Relaxed structures: MgNi on amorphous ZrO2

The learned potential PET-MAD made the oxide and the electrode by melting and quenching. DFT then relaxed the atoms toward forces of 0.1 eV/Å.

A periodic stack of oxide and electrode (Mg36Ni35O84Zr42), relaxed in r2SCAN:
197
Lattice="10.5 0 0 0 10.5 0 0 0 24.9522" pbc="T T T"
Zr 2.223 3.063 0.161
Zr 2.22 8.408 0.205
Zr 9.911 0.605 0.32
Zr 7.897 3.414 0.432
O 0.584 9.499 0.437
O 3.315 4.679 0.64
Zr 9.965 6.218 0.62
O 6.21 0.104 0.804
O 3.884 1.955 0.904
O 0.712 4.415 1.191
O 3.793 7.11 1.169
O 3.336 9.729 1.22
O 1.099 1.583 1.259
O 1.225 6.944 1.269
O 8.579 4.996 1.53
O 6.354 7.987 1.508
O 6.436 2.556 1.579
O 5.871 5.171 1.64
O 8.97 2.042 1.797
O 8.778 10.01 1.787
O 9.148 7.362 2.065
Zr 2.426 5.478 2.291
Zr 2.849 1.04 2.382
Zr 7.238 0.723 2.493
Zr 7.318 6.497 2.576
Zr 4.463 8.458 2.602
Zr 0.257 2.978 2.784
Zr 5.633 3.637 3.111
Zr 9.48 8.858 3.45
O 5.733 9.997 3.488
O 4.178 2.041 3.702
O 3.95 4.73 3.704
O 3.014 7.297 3.722
O 3.216 9.964 3.693
O 1.133 4.608 3.843
O 1.617 1.867 3.932
O 5.626 7.277 3.88
O 6.782 2.128 4.027
O 7.064 4.893 3.98
O 8.074 7.608 4.278
O 0.436 10.004 4.323
O 8.156 10.225 4.321
O 0.38 7.455 4.364
O 9.633 2.262 4.585
Zr 1.962 8.719 4.928
Zr 2.865 3.327 5.093
Zr 6.639 8.863 5.108
Zr 4.43 0.488 5.204
Zr 0.66 5.833 5.526
Zr 4.271 6.57 5.459
Zr 0.562 1.146 5.722
Zr 7.925 1.709 5.655
O 4.499 8.855 5.681
Zr 7.297 5.356 5.932
O 6.319 0.269 6.089
O 2.701 5.16 6.051
O 2.399 10.445 6.143
O 4.076 2.167 6.316
O 1.353 2.838 6.319
O 5.271 4.999 6.337
O 9.309 5.66 6.271
O 6.513 7.245 6.422
O 7.503 3.41 6.66
O 9.356 0.739 6.817
Ni 2.162 6.987 7.115
Mg 3.538 9.084 7.489
Mg 3.969 4.996 8.06
Mg 9.653 6.275 8.116
Mg 4.364 1.762 8.304
Mg 8.532 10.246 8.336
Mg 6.439 7.34 8.405
Mg 6.874 3.84 8.538
Mg 0.848 8.307 8.789
Ni 3.616 7.303 9.24
Ni 1.54 5.848 9.326
Ni 8.718 8.242 9.673
Ni 8.003 5.858 9.865
Mg 2.154 3.199 9.978
Mg 9.777 4.022 10.064
Ni 5.673 5.637 10.065
Mg 5.554 9.473 10.1
Ni 4.841 3.437 10.184
Mg 6.793 1.569 10.311
Mg 10.299 1.047 10.413
Mg 2.705 9.802 10.351
Ni 3.402 5.413 10.75
Ni 10.174 6.697 10.675
Ni 4.19 1.27 10.935
Ni 0.069 9.086 11.047
Ni 7.106 4.005 11.092
Ni 1.984 7.472 11.11
Ni 8.242 10.13 11.133
Ni 4.742 7.278 11.362
Mg 7.355 7.561 11.617
Ni 1.179 5.171 11.688
Ni 1.911 1.205 11.853
Ni 8.536 2.257 12.015
Ni 0.373 2.943 12.182
Ni 6.123 0.063 12.34
Ni 5.661 2.486 12.437
Mg 8.937 5.131 12.428
Mg 3.223 3.532 12.498
Ni 5.42 5.089 12.511
Ni 4.203 9.137 12.528
Ni 1.925 9.505 12.795
Mg 9.987 0.194 13.085
Mg 3.105 6.441 13.088
Mg 0.277 7.659 13.276
Mg 3.851 0.867 13.448
Ni 7.793 9.287 13.434
Ni 7.26 3.696 13.546
Mg 5.732 7.621 13.908
Ni 9.441 2.679 14.134
Mg 0.525 4.673 14.216
Mg 7.383 1.191 14.33
Mg 1.388 1.913 14.367
Ni 6.456 5.431 14.796
Ni 5.469 10.092 14.756
Mg 5.024 3.344 14.94
Mg 8.495 6.915 14.971
Ni 1.191 9.933 14.961
Mg 3.356 8.576 15.131
Ni 4.178 5.862 15.342
Ni 1.882 6.397 15.257
Ni 9.452 9.292 15.312
Ni 7.19 8.922 15.707
Mg 8.238 3.962 15.883
Mg 3.261 0.76 16.341
Mg 10.131 1.058 16.451
Mg 2.35 4.21 16.514
Mg 0.716 7.995 16.687
Mg 5.947 6.671 17.084
Mg 6.269 0.082 17.232
Ni 3.11 6.849 17.171
Mg 8.52 8.319 17.723
O 3.053 0.483 18.308
O 10.255 7.244 18.345
O 10.431 1.713 18.443
O 6.985 1.504 18.473
O 1.71 4.204 18.652
O 5.612 5.147 18.67
O 7.077 7.283 18.823
Zr 1.941 2.036 18.885
O 8.906 4.307 18.85
O 3.37 7.162 19.004
Zr 3.691 5.132 19.122
O 5.449 9.988 19.056
Zr 8.629 2.284 19.245
Zr 0.143 5.364 19.372
Zr 3.503 9.17 19.375
O 8.725 9.35 19.626
Zr 7.295 5.387 19.726
O 3.89 2.755 19.834
O 1.497 9.571 19.989
Zr 5.584 1.436 20.08
Zr 10.407 8.336 20.116
Zr 6.767 8.773 20.248
O 6.887 3.212 20.39
O 9.01 6.481 20.664
O 1.143 6.774 20.665
O 4.928 8.053 20.822
O 6.928 0.235 21.095
O 9.225 1.679 21.109
O 1.668 1.923 21.06
O 0.35 4.367 21.075
O 3.131 4.97 21.16
O 3.645 10.232 21.193
O 6.599 5.697 21.562
Zr 3.298 3.035 21.905
Zr 1.64 0.022 21.956
O 5.152 2.087 22.035
O 10.392 9.209 21.966
O 7.647 8.435 22.143
Zr 8.737 10.375 22.126
Zr 6.489 3.734 22.448
O 8.563 4.153 22.386
Zr 1.605 5.788 22.354
Zr 10.213 2.97 22.462
Zr 4.26 8.51 22.621
Zr 8.286 6.362 22.71
O 0.138 0.926 23.161
O 1.628 3.844 23.216
O 4.619 4.232 23.327
O 2.511 9.371 23.346
O 3.064 1.701 23.527
O 10.338 6.07 23.469
O 2.931 6.918 23.458
O 5.391 9.941 23.498
O 5.569 7.442 23.846
O 6.818 2.325 23.931
O 6.994 5.027 24.139
O 8.346 10.334 24.063
Zr 5.098 1.271 24.308
O 9.588 2.767 24.441
O 8.382 7.358 24.513
Zr 6.913 8.879 24.687
Zr 4.966 5.703 24.794

A periodic stack of oxide and electrode (Mg36Ni35O84Zr42), relaxed in r2SCAN:
197
Lattice="10.5 0 0 0 10.5 0 0 0 25.4548" pbc="T T T"
Zr 3.611 0.115 0.187
Zr 6.233 8.681 0.166
Zr 7.469 1.984 0.281
Zr 3.16 3.582 0.487
O 7.037 4.072 0.79
O 5.389 6.841 0.81
O 6.641 0.134 0.897
O 1.353 2.757 0.859
O 9.771 5.073 0.87
O 1.765 0.03 1.139
O 9.338 2.576 1.089
Zr 9.234 6.983 1.178
O 4.231 1.773 1.413
O 2.051 7.657 1.424
O 4.493 9.184 1.405
O 7.679 8.438 1.667
O 9.916 0.098 1.761
O 3.326 4.996 1.899
Zr 3.828 7.22 2.175
Zr 0.523 1.859 2.419
Zr 8.438 4.037 2.442
O 7.285 1.951 2.501
Zr 7.998 10.246 2.467
Zr 1.233 9.088 2.571
O 10.106 7.946 2.803
O 8.359 6.073 2.891
Zr 5.237 1.401 3.136
O 2.266 2.715 3.369
O 10.081 3.287 3.501
O 2.857 8.558 3.687
O 6.314 10.229 3.711
O 0.974 0.33 3.906
O 4.419 6.266 3.872
O 5.139 3.218 4.037
Zr 3.338 4.591 4.013
O 8.771 9.741 4.422
O 3.908 0.604 4.53
O 7.929 3.982 4.472
Zr 8.923 7.374 4.481
O 1.733 5.538 4.66
Zr 2.302 1.744 5.131
O 9.681 5.904 5.529
O 0.25 8.266 5.49
Zr 3.337 9.178 5.543
Zr 6.454 3.431 5.621
Zr 9.798 3.798 5.62
O 7.265 7.783 5.582
Zr 6.99 9.931 5.628
O 6.655 1.455 5.93
O 0.233 1.937 5.852
O 3.042 3.431 5.873
Zr 10.362 10.305 5.881
O 2 0.007 6.322
Zr 1.148 6.497 6.284
O 3.269 7.237 6.302
O 5.191 9.187 6.341
O 5.865 5.057 6.584
Zr 5.436 7.02 6.809
O 8.382 3.463 7.01
O 8.57 10.392 6.954
O 0.57 4.614 7.187
Mg 7.69 1.701 7.772
Mg 2.38 3.701 7.757
Ni 2.776 7.913 8.112
Mg 2.446 0.044 8.285
Mg 6.056 4.596 8.585
Mg 9.404 4.474 8.697
Mg 5.105 9.449 8.797
Mg 8.226 9.549 8.795
Ni 4.371 6.512 9.047
Ni 4.936 2.172 9.126
Mg 0.381 8.301 9.145
Ni 6.566 7.212 9.423
Mg 0.347 1.111 9.662
Ni 3.723 4.264 9.748
Ni 6.58 0.783 9.883
Ni 2.777 2.016 9.872
Ni 8.585 1.767 10.224
Ni 2.558 9.054 10.318
Ni 8.712 7.677 10.441
Mg 2.26 6.454 10.504
Ni 7.806 5.438 10.6
Mg 1.175 3.776 10.691
Ni 5.418 5.482 10.916
Ni 6.859 9.165 10.934
Ni 10.167 5.986 10.996
Ni 9.456 10.004 11.018
Mg 6.575 3.14 11.06
Mg 4.665 7.997 11.168
Ni 9.269 3.761 11.334
Mg 4.421 0.456 11.499
Ni 0.618 8.233 11.625
Mg 3.849 3.352 11.977
Ni 9.892 1.621 12.128
Ni 6.808 7.027 12.082
Mg 1.517 0.19 12.32
Mg 7.529 0.591 12.375
Ni 2.699 8.322 12.799
Mg 8.856 8.379 12.867
Ni 8.678 5.682 12.951
Mg 4.127 6.038 13.072
Ni 6.365 4.799 13.196
Mg 0.838 6.246 13.254
Ni 5.62 2.071 13.429
Mg 0.943 3.048 13.534
Mg 8.287 3.153 13.647
Ni 3.189 1.743 13.812
Mg 5.761 9.208 13.764
Ni 4.283 3.846 14.422
Ni 7.185 7.018 14.395
Ni 3.066 9.957 14.474
Mg 9.613 0.691 14.619
Mg 0.716 8.795 14.796
Ni 7.075 0.879 14.863
Ni 9.463 6.957 14.987
Ni 8.158 9.12 15.187
Ni 6.351 3.335 15.293
Ni 5.535 5.785 15.299
Mg 3.683 7.617 15.309
Ni 1.578 1.083 15.472
Ni 2.431 3.318 15.598
Mg 4.643 1.254 15.764
Mg 8.006 5.123 16.052
Mg 1.159 5.719 16.202
Mg 10.341 3.077 16.323
Mg 6.366 7.936 16.764
Mg 7.723 1.979 16.971
Mg 4.534 4.289 16.985
Mg 2.233 9.672 17.096
Ni 10.333 0.484 17.195
Mg 9.209 8.368 17.492
Mg 1.977 2.039 17.8
O 1.429 6.316 18.111
O 7.224 8.419 18.549
O 4.718 3.642 18.809
O 9.253 6.702 18.848
O 9.3 10.264 18.822
O 2.877 9.087 18.888
O 7.542 1.807 19
Zr 10.418 5.06 19.045
O 0.979 3.21 19.146
O 5.356 0.067 19.187
Zr 9.787 1.988 19.341
O 3.031 1.827 19.482
Zr 2.405 7.198 19.558
Zr 7.258 10.229 19.583
Zr 6.375 3.366 19.817
O 3.879 5.92 19.982
Zr 2.96 3.826 20.069
Zr 3.651 0.082 20.162
Zr 7.782 7.091 20.154
O 9.145 3.949 20.362
O 6.801 5.237 20.437
O 1.391 5.38 20.561
Zr 10.342 9.922 20.668
O 1.064 8.169 20.778
O 8.558 8.818 20.934
O 5.943 7.658 21.004
O 9.255 1.149 21.29
O 1.704 0.088 21.444
O 4.67 3.914 21.355
O 6.65 10.461 21.573
O 6.955 2.626 21.717
O 3.752 9.041 21.674
Zr 5.065 5.991 21.773
O 4.122 1.286 21.977
O 2.202 3.348 21.997
O 8.522 6.417 22.06
Zr 8.334 4.304 22.221
O 3.072 6.627 22.47
Zr 1.94 8.551 22.614
Zr 5.609 9.005 22.565
Zr 1.511 5.308 22.731
Zr 2.154 1.494 22.832
Zr 7.985 0.923 22.856
Zr 5.091 2.759 23.049
O 10.243 9.567 22.96
O 10.157 4.574 23.119
O 6.442 4.769 23.051
O 0.603 7.089 23.255
Zr 9.097 7.873 23.383
O 5.533 7.13 23.559
O 7.416 9.145 23.736
O 8.496 2.973 23.936
O 0.541 1.728 24.034
O 6.331 1.571 24.056
O 2.132 10.012 24.11
O 4.842 9.657 24.345
O 3.465 1.905 24.403
O 4.615 4.192 24.625
O 1.832 4.468 24.574
O 8.761 0.6 24.767
Zr 10.383 3.556 24.944
Zr 6.215 5.5 24.969
O 7.917 6.781 24.96
Zr 0.117 10.366 25.039
O 9.995 8.416 25.325

A periodic stack of oxide and electrode (Mg36Ni35O84Zr42), relaxed in r2SCAN:
197
Lattice="10.5 0 0 0 10.5 0 0 0 24.9305" pbc="T T T"
O 8.962 4.138 0.019
Zr 8.371 8.904 0.014
Zr 7.781 2.25 0.237
O 3.821 2.903 0.217
Zr 1.428 5.332 0.17
Zr 4.087 8.011 0.275
O 4.354 10.022 0.402
O 0.549 0.549 0.493
Zr 1.879 2.037 0.537
O 6.491 8.205 0.632
O 8.315 0.305 0.791
O 5.847 1.516 0.941
O 6.719 4.033 1.02
O 4.874 6.075 1.085
O 2.373 7.113 1.329
O 10.376 6.067 1.479
O 1.464 3.823 1.576
O 7.716 6.31 1.747
Zr 4.952 3.443 1.768
O 9.299 8.738 1.926
Zr 8.88 4.654 2.008
O 2.926 1.158 2.143
O 8.829 2.415 2.1
Zr 9.856 0.329 2.151
Zr 4.771 0.152 2.328
O 4.533 8.384 2.407
Zr 0.478 7.65 2.615
Zr 6.651 7.778 2.742
O 1.034 9.631 2.949
O 3.659 4.451 3.026
Zr 3.688 6.535 3.042
O 6.559 9.834 3.126
O 5.186 2.076 3.253
O 0.584 1.897 3.401
O 1.748 6.075 3.565
Zr 1.633 3.867 3.734
O 10.091 4.238 3.665
O 7.558 4.082 3.789
O 5.6 6.39 3.837
O 9.059 0.477 4.079
Zr 1.955 0.571 4.135
Zr 8.905 2.567 4.289
O 3.94 10.434 4.324
O 7.723 7.81 4.548
O 10.453 7.45 4.556
O 2.738 2.454 4.926
O 3.3 7.617 5.006
Zr 7.415 10.081 4.955
Zr 6.742 5.333 5.183
O 6.941 1.532 5.258
Zr 4.885 2.129 5.251
Zr 1.582 6.688 5.618
O 5.281 4.045 5.739
O 1.602 4.701 5.744
O 1.308 0.078 5.972
O 8.681 5.371 6.048
O 9.713 2.488 6.174
Zr 9.01 7.417 6.231
Zr 4.159 9.318 6.161
O 6.112 9.283 6.366
O 8.799 9.591 6.47
O 4.423 0.821 6.73
Mg 2.19 3.178 6.922
Zr 10.129 0.637 6.978
O 0.399 7.388 7.081
Mg 9.367 3.996 7.498
Mg 4.788 4.703 7.637
Ni 7.399 5.867 7.564
O 3.171 8.761 7.749
Mg 7.361 9.488 8.111
Mg 5.049 1.521 8.476
Mg 10.498 8.188 8.851
Mg 2.428 10.134 8.995
Ni 5.893 6.553 9.098
Mg 3.318 7.314 9.128
Ni 3.319 3.13 9.235
Ni 8.15 7.304 9.217
Ni 9.529 0.524 9.305
Mg 6.924 4.02 9.507
Ni 9.334 5.384 9.719
Ni 7.334 1.249 10.029
Mg 1.111 1.959 9.964
Ni 9.209 2.936 9.956
Mg 1.3 4.742 10.056
Ni 4.261 5.071 10.143
Mg 5.353 9.958 10.406
Ni 0.491 9.888 10.725
Ni 3.464 1.123 10.812
Ni 5.278 2.567 10.779
Mg 8.24 9.279 11.047
Ni 2.481 8.723 11.32
Mg 7.55 6.071 11.391
Mg 0.024 7.234 11.428
Mg 4.976 7.378 11.351
Ni 3.082 3.466 11.6
Ni 7.381 2.949 11.89
Ni 9.414 4.362 11.903
Mg 9.423 1.359 11.99
Ni 5.534 4.568 12.043
Ni 6.375 0.788 12.289
Mg 2.935 5.977 12.361
Ni 0.92 3.214 12.551
Ni 4.074 9.937 12.609
Mg 1.738 0.683 12.76
Ni 6.219 8.969 12.803
Ni 10.21 9.424 12.927
Mg 4.38 2.167 13.277
Ni 6.181 6.594 13.334
Ni 7.481 4.523 13.696
Mg 0.352 5.525 13.815
Mg 8.567 7.367 13.807
Ni 4.26 7.892 13.927
Mg 1.77 8.317 13.851
Ni 2.608 4.026 13.992
Mg 8.057 10.193 14.026
Ni 6.974 2.14 14.147
Mg 9.478 2.993 14.413
Mg 4.869 4.924 14.445
Ni 10.412 0.583 14.905
Ni 1.528 2.299 14.901
Mg 5.294 10.478 14.941
Ni 2.661 6.109 15.029
Ni 6.346 8.172 14.975
Ni 10.053 8.831 15.254
Ni 7.028 6.009 15.476
Ni 1.081 4.492 16.001
Mg 2.314 10.482 15.963
Mg 6.738 3.556 16.314
Mg 9.188 5.34 16.527
Mg 4.629 7.153 16.513
Mg 8.235 0.84 16.595
Mg 3.324 3.357 16.653
Mg 1.083 7.357 16.676
Mg 8.023 8.176 16.75
Mg 0.389 2.092 17.048
Ni 10.415 9.909 17.24
O 5.147 3.281 17.604
O 7.662 2.497 17.864
O 7.14 10.446 18.104
Zr 5.729 1.332 18.292
O 2.944 4.311 18.528
Zr 1.013 4.812 18.461
O 4.91 6.667 18.453
O 9.259 5.076 18.727
O 1.169 6.879 18.675
O 7.567 7.934 18.677
O 0.171 2.803 18.924
Zr 4.791 4.815 19.092
Zr 8.746 9.657 19.311
O 0.39 10.034 19.257
O 4.552 10.358 19.26
Zr 8.588 3.195 19.45
Zr 5.528 8.5 19.493
O 6.85 4.549 19.867
Zr 8.047 6.366 19.936
Zr 1.502 8.406 19.899
O 9.003 1.183 20.076
O 5.605 2.062 20.208
O 3.457 7.921 20.433
Zr 0.715 1.293 20.467
O 9.426 7.942 20.528
O 2.564 2.245 20.551
O 7.26 9.846 20.814
O 6.438 7.169 20.91
Zr 3.999 0.803 21.007
O 4.41 4.735 21.122
O 2.149 10.302 21.229
O 1.93 5.441 21.263
O 8.092 3.016 21.525
O 0.412 3.043 21.623
O 9.029 5.505 21.603
Zr 6.015 3.566 21.838
O 1.187 7.924 21.868
O 10.271 0.248 22.085
Zr 8.266 0.93 22.09
Zr 2.437 3.746 22.094
Zr 3.074 6.887 22.225
Zr 6.244 8.692 22.332
O 4.241 2.514 22.465
Zr 9.786 7.215 22.497
O 4.89 10.305 22.574
Zr 9.662 3.924 22.959
O 6.572 1.933 23.328
O 6.502 4.778 23.289
Zr 1.295 9.886 23.267
O 7.628 9.925 23.346
O 5.022 7.326 23.456
O 0.111 5.771 23.616
O 7.944 7.27 23.593
O 9.125 2.014 23.655
O 2.936 5.474 23.709
O 2.561 0.923 23.806
O 2.668 8.402 23.765
O 1.245 3.495 23.953
O 10.201 8.689 23.982
Zr 4.735 1.224 24.099
Zr 6.577 6.013 24.817

A periodic stack of oxide and electrode (Mg36Ni35O84Zr42), relaxed in r2SCAN:
197
Lattice="10.5 0 0 0 10.5 0 0 0 24.7942" pbc="T T T"
O 4.865 2.377 0.096
Zr 3.915 7.364 0.347
O 2.909 0.374 0.524
Zr 7.471 5.596 0.477
Zr 9.238 8.948 0.473
Zr 10.258 3.916 0.706
O 5.496 6.149 0.708
O 5.109 9.066 0.677
O 8.842 2.289 0.795
O 1.557 2.643 0.85
O 2.142 8.181 1.025
O 7.712 7.689 1.222
O 0.326 10.385 1.222
Zr 6.777 2.096 1.264
O 1.254 5.046 1.378
O 6.666 4.022 1.632
O 10.167 7.78 1.848
O 8.171 10.207 1.811
O 3.737 4.026 1.863
O 8.985 5.183 1.972
O 5.503 0.818 2.151
Zr 2.276 9.884 2.153
Zr 6.336 9.352 2.338
Zr 1.375 6.7 2.423
Zr 9.743 1.178 2.523
O 3.66 6.856 2.489
Zr 5.201 5.339 2.697
O 10.31 3.138 2.764
Zr 2.07 3.268 2.928
Zr 8.575 6.999 3.135
O 1.532 1.057 3.246
O 7.841 1.967 3.234
O 4.085 9.522 3.266
Zr 8.054 4.053 3.554
O 6.431 7.746 3.624
O 2.179 5.109 3.811
O 1.727 8.467 3.807
O 6.07 3.961 4.032
O 0.088 6.412 4.011
O 3.717 2.626 4.172
O 6.58 10.289 4.287
Zr 4.652 0.821 4.354
O 9.724 0.641 4.466
Zr 3.705 7.678 4.5
O 8.195 5.699 4.717
O 4.608 5.837 4.727
O 8.887 8.379 4.758
O 1.132 3.074 5.13
Zr 7.919 1.263 5.319
Zr 1.133 1.008 5.393
Zr 0.295 7.963 5.431
O 3.106 0.326 5.553
O 8.426 3.241 5.613
Zr 4.811 3.921 5.62
Zr 1.349 5.011 5.61
Zr 6.901 8.512 5.617
O 5.753 1.805 5.846
O 2.325 7.056 5.939
O 4.821 8.631 5.897
O 0.723 9.713 6.331
O 10.397 6.183 6.579
O 7.423 10.203 6.737
O 3.044 4.536 6.766
Zr 8.036 5.217 6.771
O 6.104 4.557 6.98
O 7.436 7.201 7.023
Mg 3.467 9.628 7.147
Mg 9.691 2.644 7.604
Mg 5.925 0.805 7.72
Mg 3.197 6.425 7.859
Mg 0.579 10.341 8.24
Mg 2.772 3.319 8.417
Mg 8.262 9.502 8.445
Mg 0.044 6.256 8.565
Mg 5.982 4.215 8.941
Ni 7.99 6.77 8.972
Ni 2.826 0.78 9.149
Ni 8.802 4.481 9.252
Ni 2.414 8.687 9.273
Ni 0.729 2.087 9.534
Ni 6.287 8.232 9.498
Ni 4.534 9.806 9.611
Ni 4.906 1.807 9.679
Mg 7.784 2.139 9.946
Ni 4.258 7.311 10.009
Ni 6.72 10.436 10.232
Ni 9.441 0.136 10.367
Ni 3.92 5.003 10.443
Ni 2.077 6.548 10.418
Mg 0.092 8.361 10.37
Ni 1.286 0.118 10.778
Mg 0.569 4.422 10.751
Ni 9.172 6.232 10.873
Mg 2.82 2.536 11.142
Mg 6.448 6.104 11.121
Ni 5.487 3.401 11.383
Mg 7.936 8.605 11.503
Ni 5.432 8.684 11.687
Mg 2.885 8.916 11.688
Mg 5.042 0.73 11.975
Mg 10.388 1.831 12.05
Mg 8.246 4.044 12.071
Ni 8.076 0.681 12.174
Ni 2.554 4.719 12.375
Mg 4.133 6.604 12.677
Mg 0.909 6.697 12.738
Mg 10.208 9.609 13.117
Mg 2.435 0.727 13.27
Ni 5.837 4.637 13.436
Mg 8.456 6.51 13.44
Ni 4.049 2.922 13.463
Ni 6.635 9.956 13.568
Mg 6.756 2.203 13.655
Ni 1.529 3.02 13.697
Ni 6.176 7.632 13.85
Ni 4.385 9.249 13.807
Ni 9.376 2.791 14.106
Ni 8.647 0.593 14.579
Ni 4.697 0.908 14.662
Ni 0.383 1.147 14.775
Ni 7.795 4.331 14.824
Mg 0.175 4.835 14.849
Ni 8.2 8.711 14.827
Mg 3.341 4.911 14.93
Ni 10.376 7.583 14.947
Mg 2.065 9.113 14.988
Ni 4.12 7.386 15.182
Ni 5.965 5.778 15.471
Mg 2.601 1.933 15.905
Mg 5.567 3.127 15.97
Mg 6.712 0.19 16.067
Mg 8.588 6.463 16.285
Ni 4.171 9.81 16.338
Mg 6.087 8.037 16.541
Mg 9.923 9.654 16.494
Mg 8.932 2.534 16.605
Mg 1.758 6.822 16.559
O 6.022 3.194 17.93
O 2.773 2.338 17.952
Zr 6.191 5.31 18.006
O 8.252 5.731 18.038
O 4.287 9.15 18.2
O 2.093 7.31 18.427
O 10.459 9.742 18.404
Zr 3.491 0.504 18.592
O 0.565 4.622 18.576
O 4.14 5.387 18.646
O 6.005 7.377 18.572
Zr 2.465 4.169 18.695
O 8.868 2.732 18.762
O 7.815 0.437 19.065
Zr 6.309 9.504 19.189
Zr 3.979 7.36 19.281
O 5.284 0.87 19.423
Zr 9.274 4.775 19.421
Zr 6.893 2.312 19.522
Zr 0.704 8.205 19.613
Zr 9.831 0.741 19.704
O 2.356 9.972 19.948
O 7.029 4.476 19.979
O 0.691 2.083 20.333
O 9.976 6.718 20.383
O 4.854 8.775 20.649
O 2.544 4.34 20.739
O 7.444 8.745 20.8
O 10.321 9.539 20.899
O 2.426 7.497 20.985
O 5 6.184 21.186
O 8.748 0.991 21.514
O 9.482 4.253 21.457
O 6.739 2.546 21.611
Zr 0.965 3.384 21.81
Zr 3.044 9.409 21.795
Zr 6.285 4.502 22.003
Zr 6.104 7.872 22.109
Zr 3.175 5.856 22.228
Zr 8.802 9.534 22.235
Zr 9.712 6.125 22.473
O 4.449 0.075 22.604
O 1.091 5.393 22.583
O 7.374 6.23 22.594
O 4.451 4.278 22.851
O 1.644 10.123 22.989
O 4.08 7.821 23.094
Zr 8.22 2.097 23.212
O 2.266 2.51 23.17
O 9.718 8.004 23.377
O 7.188 8.918 23.406
O 10.272 2.692 23.52
O 7.265 3.855 23.802
O 9.47 0.152 23.882
Zr 1.031 1 24.22
O 6.865 1.008 24.292
O 9.384 5.369 24.333
O 3.05 5.711 24.298
Zr 4.833 0.379 24.447
Zr 3.364 3.621 24.623
